Relaxed surfaces of Zn2Cd3Se4Te (Cm)

Miller indices refer to the conventional cell with roughly a = 22.0 Å, b = 4.2 Å, c = 6.0 Å, beta = 105.8°. A slab's termination, or an adsorbate's site, needn't be the most stable one. Unless it was free, the lattice is the bulk crystal's, which may come from another functional.

A (010) slab (15 Cd, 20 Se, 5 Te and 10 Zn atoms), relaxed in r2SCAN+rVV10:
50
Lattice="6.0037 0 0 -0.0801 21.238 0 0 0 22.8523" pbc="T T F"
Se 4.524 2.022 6.928
Se 4.508 14.934 6.925
Se 4.595 6.45 7.011
Te 4.315 10.433 6.963
Se 4.251 19.215 7.194
Cd 5.704 4.202 7.644
Cd 5.651 12.738 7.647
Cd 5.659 17.11 7.699
Zn 5.421 21.23 7.669
Zn 5.677 8.412 7.802
Cd 3.172 2.104 9.189
Cd 3.16 6.514 9.21
Zn 2.948 10.555 9.197
Cd 3.168 14.856 9.179
Se 1.707 4.298 9.284
Se 1.671 12.662 9.279
Se 1.676 17.057 9.323
Zn 3.061 19.087 9.308
Te 1.381 21.134 9.323
Se 1.461 8.566 9.392
Se 4.636 2.075 11.426
Cd 0.176 4.238 11.426
Se 4.667 6.437 11.426
Zn 0.07 8.448 11.426
Te 4.406 10.507 11.426
Cd 0.13 12.736 11.426
Se 4.619 14.915 11.426
Cd 0.076 17.137 11.426
Se 4.376 19.199 11.426
Zn 5.82 21.213 11.426
Se 1.461 8.566 13.46
Se 1.676 17.057 13.529
Zn 3.061 19.087 13.544
Te 1.381 21.134 13.53
Se 1.707 4.298 13.568
Cd 3.16 6.514 13.642
Se 1.671 12.662 13.574
Cd 3.172 2.104 13.663
Zn 2.948 10.555 13.655
Cd 3.168 14.856 13.673
Zn 5.677 8.412 15.05
Cd 5.704 4.202 15.208
Cd 5.651 12.738 15.205
Cd 5.659 17.11 15.154
Zn 5.421 21.23 15.183
Se 4.251 19.215 15.658
Se 4.595 6.45 15.841
Se 4.524 2.022 15.924
Te 4.315 10.433 15.889
Se 4.508 14.934 15.928

A (100) slab (3 Cd, 4 Se, 1 Te and 2 Zn atoms), relaxed in r2SCAN+rVV10 with the first 2 atoms held:
10
Lattice="4.2361 0 0 0 6.0037 0 0 0 22.8746" pbc="T T F"
Te 0 4.318 11.224
Zn 2.118 2.776 11.287
Se 0 4.691 7.036
Cd 2.118 3.402 7.767
Zn 0 5.956 9.098
Se 2.118 1.293 9.311
Se 2.118 1.491 13.362
Cd 0 5.909 13.577
Cd 2.118 3.417 15.096
Se 0 4.653 15.878

A (312) slab (15 Cd, 20 Se, 5 Te and 10 Zn atoms), relaxed in r2SCAN+rVV10 with the first 10 atoms held:
50
Lattice="10.3838 0 0 -3.472 12.2416 0 0 0 23.1347" pbc="T T F"
Se -0.97 8.574 11.439
Cd 3.479 6.302 11.534
Zn -0.123 10.881 11.494
Cd 6.929 1.225 11.611
Cd 0.027 3.684 11.643
Se 2.654 3.788 11.632
Se 6.117 6.24 11.637
Zn 6.921 8.541 11.626
Te 2.497 10.842 11.554
Se 9.564 1.188 11.695
Se 9.673 1.21 7.124
Te -0.914 8.239 7.066
Se 2.746 3.783 7.213
Se 5.853 6.106 7.194
Se 2.712 10.802 7.194
Cd 7.223 0.828 7.832
Cd 0.269 3.481 7.835
Zn 7.012 8.09 7.791
Cd 0.211 10.633 7.819
Zn 3.589 5.887 7.934
Zn 3.308 9.721 9.28
Cd 0.011 0.091 9.387
Cd 3.472 2.54 9.419
Cd 6.873 5.043 9.366
Zn -0.096 7.366 9.409
Se 2.414 7.412 9.376
Se 6.114 2.513 9.47
Te 5.941 9.698 9.469
Se 2.65 0.005 9.563
Se -0.869 5.043 9.557
Se 5.975 9.815 13.536
Te -0.985 12.124 13.645
Cd -0.014 7.517 13.726
Se 2.64 7.483 13.732
Zn 6.753 12.157 13.724
Se 6.078 2.465 13.797
Se -0.838 4.998 13.764
Zn 3.498 9.77 13.776
Cd 3.428 2.523 13.856
Cd 6.91 4.999 13.903
Zn 7.03 0.797 15.208
Cd 7.191 8.383 15.34
Zn 0.327 10.601 15.253
Cd 0.238 3.313 15.418
Cd 3.712 5.84 15.431
Se 2.641 10.904 15.754
Te 9.458 0.896 16.032
Se -0.709 8.612 16.018
Se 2.694 3.591 16.144
Se 6.17 6.148 16.14

A (110) slab (18 Cd, 24 Se, 6 Te and 12 Zn atoms), relaxed in r2SCAN+rVV10 with the first 22 atoms held:
60
Lattice="11.2259 0 0 -3.168 11.582 0 0 0 26.8429" pbc="T T F"
Te 8.668 4.118 11.344
Te 7.084 9.909 11.344
Cd 0.007 3.099 11.784
Cd -1.577 8.89 11.784
Se 1.726 5.037 12.217
Se 0.142 10.828 12.217
Cd 4.212 4.236 12.653
Cd 2.628 10.027 12.653
Se 7.252 0.624 13.048
Se 5.668 6.415 13.048
Zn 7.921 5.512 13.434
Zn 6.337 11.304 13.434
Se -0.05 1.457 13.847
Se -1.634 7.248 13.847
Cd 2.41 0.61 14.275
Cd 0.826 6.401 14.275
Se 4.128 2.583 14.71
Se 2.544 8.374 14.71
Zn 6.389 1.759 15.101
Zn 4.805 7.55 15.101
Te 7.869 3.9 15.499
Te 6.285 9.691 15.499
Te 9.165 4.332 6.852
Se 2.412 5.421 7.782
Se 0.988 11.276 7.822
Cd 0.332 3.866 7.919
Cd -0.066 9.173 8.511
Se 8.01 1.022 8.851
Cd 4.641 4.832 8.918
Se 6.377 6.722 8.878
Zn 8.411 5.412 8.995
Cd 3.236 10.636 9.049
Se 0.756 1.752 9.582
Zn 10.066 0.332 9.745
Se -0.955 7.257 9.77
Cd 1.617 6.486 10.021
Cd 3.198 0.829 10.068
Se 4.909 2.795 10.547
Se 3.295 8.543 10.565
Zn 5.625 7.708 10.922
Zn 7.21 1.988 10.956
Cd 8.821 8.624 16.017
Cd 10.36 2.705 16.051
Se 0.861 4.738 16.336
Se -0.661 10.623 16.409
Cd 3.352 4.031 16.816
Cd 1.821 9.7 16.887
Se 6.645 0.246 17.024
Se 4.88 6.176 17.145
Zn 7.267 5.763 17.193
Cd 0.014 6.597 17.942
Zn 6.001 10.823 17.913
Cd 1.504 0.837 18.014
Zn 4.991 1.338 18.121
Se 10.27 1.375 18.283
Se 8.751 7.219 18.262
Zn 4.066 7.905 18.752
Se 3.289 2.501 19.032
Se 1.707 8.215 19.022
Te 5.658 9.396 19.938

A (100) slab (6 Cd, 8 Se, 2 Te and 4 Zn atoms), relaxed in r2SCAN+rVV10 with the first 12 atoms held:
20
Lattice="4.2361 0 0 0 6.0037 0 0 0 33.7074" pbc="T T F"
Cd 2.118 3.009 11.555
Se 0 4.563 11.651
Se 2.118 1.559 13.775
Cd 0 5.991 13.881
Zn 2.118 2.951 15.777
Se 0 4.274 15.898
Te 2.118 1.276 17.809
Zn 0 5.738 17.872
Se 0 4.505 19.983
Cd 2.118 2.936 20.057
Cd 0 5.971 22.174
Se 2.118 1.521 22.27
Te 0 4.391 6.965
Zn 2.118 3.217 7.808
Cd 0 5.877 9.334
Se 2.118 1.473 9.424
Se 0 4.494 24.391
Cd 2.118 2.919 24.551
Zn 0 0.329 25.933
Se 2.118 1.306 26.617

A (010) slab (24 Cd, 32 Se, 8 Te and 16 Zn atoms), relaxed in r2SCAN+rVV10 with the first 20 atoms held:
80
Lattice="6.0037 0 0 -0.0801 21.238 0 0 0 29.2064" pbc="T T F"
Cd 3.017 2.108 13.544
Se 1.601 4.32 13.544
Cd 3.029 6.55 13.544
Se 1.312 8.568 13.544
Zn 2.776 10.542 13.544
Se 1.543 12.652 13.544
Cd 3.009 14.843 13.544
Se 1.559 17.064 13.544
Zn 2.951 19.066 13.544
Te 1.276 21.097 13.544
Se 4.585 2.033 15.662
Cd 0.047 4.224 15.662
Se 4.601 6.445 15.662
Zn -0.011 8.447 15.662
Te 4.318 10.478 15.662
Cd -0.025 12.727 15.662
Se 4.563 14.939 15.662
Cd -0.013 17.169 15.662
Se 4.274 19.187 15.662
Zn 5.738 21.161 15.662
Se 4.434 1.998 6.912
Te 4.2 10.403 6.946
Se 4.405 14.917 6.892
Se 4.495 6.432 7.013
Se 4.144 19.191 7.221
Cd 5.527 12.714 7.637
Cd 5.598 4.182 7.655
Cd 5.549 17.08 7.718
Zn 5.315 21.208 7.685
Zn 5.56 8.396 7.828
Cd 3.052 2.087 9.149
Cd 3.026 14.833 9.119
Cd 3.025 6.501 9.188
Zn 2.819 10.533 9.165
Se 1.59 4.278 9.308
Se 1.541 12.639 9.278
Zn 2.944 19.062 9.328
Te 1.275 21.111 9.341
Se 1.338 8.552 9.431
Se 1.556 17.038 9.354
Se 4.536 2.044 11.378
Se 4.562 6.434 11.391
Te 4.289 10.489 11.387
Cd -0.019 12.726 11.431
Se 4.5 14.909 11.356
Zn 5.714 21.186 11.45
Cd 0.032 4.223 11.451
Zn 5.952 8.443 11.489
Cd -0.051 17.121 11.468
Se 4.272 19.183 11.453
Cd 2.991 6.502 17.739
Zn 2.91 19.062 17.717
Cd 3.023 2.107 17.776
Se 1.31 8.564 17.753
Zn 2.752 10.567 17.757
Se 1.495 12.663 17.828
Cd 2.993 14.842 17.755
Se 1.52 17.053 17.815
Te 1.247 21.108 17.82
Se 1.539 4.29 17.85
Se 4.3 19.171 19.775
Se 4.583 2.02 19.929
Se 4.598 6.419 19.852
Zn -0.018 8.443 19.878
Te 4.317 10.492 19.865
Se 4.551 14.897 19.898
Cd -0.017 17.12 20.018
Zn 5.78 21.152 20.041
Cd 0.065 4.214 20.087
Cd 0.01 12.706 20.058
Zn 2.518 19.015 21.379
Cd 2.588 6.461 21.488
Zn 2.353 10.589 21.522
Cd 2.566 2.095 21.57
Cd 2.556 14.801 21.551
Se 1.182 8.572 21.985
Se 1.453 17.051 22.193
Se 1.444 4.298 22.314
Se 1.392 12.617 22.294
Te 1.158 21.022 22.26

A (312) slab (24 Cd, 32 Se, 8 Te and 16 Zn atoms), relaxed in r2SCAN+rVV10 with the first 29 atoms held:
80
Lattice="10.3838 0 0 -3.472 12.2416 0 0 0 29.5085" pbc="T T F"
Cd 6.929 1.225 11.611
Cd 0.027 3.684 11.643
Se 2.654 3.788 11.632
Se 6.117 6.24 11.637
Zn 6.921 8.541 11.626
Se 9.564 1.188 11.695
Se 5.958 9.792 13.564
Zn 6.805 12.099 13.619
Cd 3.472 2.444 13.735
Cd 0.023 7.521 13.658
Te -0.96 12.061 13.679
Se 6.107 2.406 13.82
Cd 6.955 4.902 13.768
Se -0.803 5.007 13.757
Se 2.66 7.458 13.762
Zn 3.465 9.76 13.75
Zn 6.82 1.076 15.743
Se 2.502 11.011 15.688
Te 9.44 1.038 15.803
Cd 6.951 8.739 15.783
Se 2.651 3.625 15.945
Cd 0.016 3.662 15.86
Cd 3.499 6.121 15.892
Se 6.125 6.225 15.882
Se -0.796 8.677 15.886
Zn 0.009 10.978 15.875
Se -0.955 12.229 17.813
Zn 3.364 2.295 17.868
Cd 3.494 9.958 17.908
Se 9.668 1.204 7.121
Te -0.91 8.243 7.067
Se 2.74 3.78 7.207
Se 5.849 6.109 7.187
Se 2.7 10.8 7.197
Cd 7.218 0.824 7.837
Cd 0.264 3.472 7.841
Zn 7.018 8.086 7.792
Cd 0.203 10.636 7.846
Zn 3.588 5.878 7.937
Zn 3.317 9.692 9.261
Cd 0.003 0.097 9.39
Cd 3.473 2.552 9.416
Cd 6.865 5.05 9.363
Zn -0.095 7.361 9.407
Se 2.417 7.393 9.394
Se 6.114 2.517 9.471
Te 5.945 9.696 9.471
Se 2.643 0.018 9.582
Se -0.874 5.04 9.557
Se -0.976 8.582 11.425
Te 2.508 10.832 11.522
Zn -0.12 10.895 11.506
Cd 3.483 6.301 11.567
Te 5.99 2.26 17.925
Cd 6.95 4.897 17.979
Cd 0.052 7.32 17.987
Se 2.686 7.424 18.045
Zn -3.444 12.164 17.96
Se -0.795 4.82 18.109
Se 6.143 9.86 18.056
Se 9.467 1.212 19.878
Te 2.513 3.52 20.032
Zn 6.989 1.183 20.138
Zn -0.132 3.543 20.129
Se -0.817 8.635 20.111
Se 2.643 11.14 20.093
Cd -0.014 11.164 20.099
Se 6.098 6.089 20.195
Cd 3.449 6.161 20.27
Cd 6.939 8.613 20.321
Zn 3.826 1.987 21.631
Zn 7.061 4.421 21.598
Cd -3.185 12.028 21.695
Cd 0.249 6.956 21.78
Cd 3.714 9.498 21.795
Se 6.14 2.288 22.137
Se 2.768 0.007 22.394
Te -0.897 4.536 22.429
Se 2.697 7.255 22.535
Se 6.17 9.806 22.522

A (100) slab (6 Cd, 8 Se, 2 Te and 4 Zn atoms), relaxed in r2SCAN+rVV10 with the first 12 atoms held:
20
Lattice="4.2361 0 0 0 6.0037 0 0 0 33.4936" pbc="T T F"
Te 0 4.318 11.224
Zn 2.118 2.776 11.287
Se 2.118 1.543 13.398
Cd 0 5.978 13.472
Cd 2.118 3.009 15.589
Se 0 4.563 15.685
Se 2.118 1.559 17.809
Cd 0 5.991 17.915
Zn 2.118 2.951 19.811
Se 0 4.274 19.932
Te 2.118 1.276 21.843
Zn 0 5.738 21.906
Se 0 4.69 7.037
Cd 2.118 3.402 7.773
Zn 0 5.95 9.101
Se 2.118 1.291 9.319
Se 0 4.455 23.981
Cd 2.118 2.867 24.193
Cd 0 0.376 25.716
Se 2.118 1.615 26.496
